Relaxed crystal structures

Dy6H (P-31m), relaxed in r2SCAN:
{"group": "P-31m", "cell": {"a": 6.232, "c": 5.688}, "sites": [["Dy", "6k", 0.3325, 0, 0.2492], ["H", "1a", 0, 0, 0]]}

Dy3Ni7B2 (P63/mmc), relaxed in r2SCAN:
{"group": "P6_3/mmc", "cell": {"a": 5.036, "c": 14.148}, "sites": [["Dy", "2c", "1/3", "2/3", 0.25], ["Dy", "4f", "1/3", "2/3", 0.0318], ["Ni", "2a", 0, 0, 0], ["Ni", "12k", 0.8346, 0.6692, 0.1491], ["B", "2b", 0, 0, 0.25], ["B", "2d", "1/3", "2/3", 0.75]]}

Dy2Ni4H (Imm2), relaxed in r2SCAN:
{"group": "Imm2", "cell": {"a": 4.97, "b": 5.066, "c": 7.387}, "sites": [["Dy", "2a", 0, 0, 0], ["Dy", "2b", 0, 0.5, 0.2367], ["Ni", "4c", 0.2517, 0, 0.3578], ["Ni", "4d", 0, 0.2639, 0.6031], ["H", "2a", 0, 0, 0.7121]]}

Dy6Ni16Si7 (Fm-3m), relaxed in PBEsol:
{"group": "Fm-3m", "cell": {"a": 11.609}, "sites": [["Dy", "24e", 0.2101, 0, 0], ["Ni", "32f", 0.1719, 0.1719, 0.1719], ["Ni", "32f", 0.3792, 0.3792, 0.3792], ["Si", "4b", 0.5, 0.5, 0.5], ["Si", "24d", 0, 0.25, 0.25]]}

Dy6Ni16Al7 (Fm-3m), relaxed in r2SCAN:
{"group": "Fm-3m", "cell": {"a": 11.944}, "sites": [["Dy", "24e", 0.2172, 0, 0], ["Ni", "32f", 0.1741, 0.1741, 0.1741], ["Ni", "32f", 0.3753, 0.3753, 0.3753], ["Al", "4b", 0.5, 0.5, 0.5], ["Al", "24d", 0, 0.25, 0.25]]}

Dy6Ni17Si6 (Fm-3m), relaxed in r2SCAN:
{"group": "Fm-3m", "cell": {"a": 11.676}, "sites": [["Dy", "24e", 0.2126, 0, 0], ["Ni", "32f", 0.1721, 0.1721, 0.1721], ["Ni", "32f", 0.3777, 0.3777, 0.3777], ["Ni", "4b", 0.5, 0.5, 0.5], ["Si", "24d", 0, 0.25, 0.25]]}

Dy6Ni16Be7 (Fm-3m), relaxed in r2SCAN:
{"group": "Fm-3m", "cell": {"a": 11.467}, "sites": [["Dy", "24e", 0.2157, 0, 0], ["Ni", "32f", 0.1739, 0.1739, 0.1739], ["Ni", "32f", 0.3771, 0.3771, 0.3771], ["Be", "4b", 0.5, 0.5, 0.5], ["Be", "24d", 0, 0.25, 0.25]]}

Dy6Ni16Si7 (Pmm2), relaxed in r2SCAN:
{"group": "Pmm2", "cell": {"a": 11.559, "b": 3.851, "c": 9.584}, "sites": [["Dy", "1a", 0, 0, 0], ["Dy", "2e", 0.3241, 0, -0.0078], ["Dy", "1d", 0.5, 0.5, 0.5051], ["Dy", "2f", 0.168, 0.5, 0.4888], ["Ni", "2f", 0.3366, 0.5, 0.2396], ["Ni", "1c", 0.5, 0, 0.236], ["Ni", "2e", 0.1775, 0, 0.2395], ["Ni", "1b", 0, 0.5, 0.7243], ["Ni", "2f", 0.3283, 0.5, 0.7457], ["Ni", "1c", 0.5, 0, 0.7451], ["Ni", "2e", 0.157, 0, 0.736], ["Ni", "1a", 0, 0, 0.5631], ["Ni", "2e", 0.3314, 0, 0.5976], ["Ni", "2f", 0.1564, 0.5, 0.0995], ["Si", "1d", 0.5, 0.5, 0.1111], ["Si", "1a", 0, 0, 0.3277], ["Si", "2e", 0.3387, 0, 0.3682], ["Si", "1d", 0.5, 0.5, 0.8622], ["Si", "2f", 0.1591, 0.5, 0.8633]]}
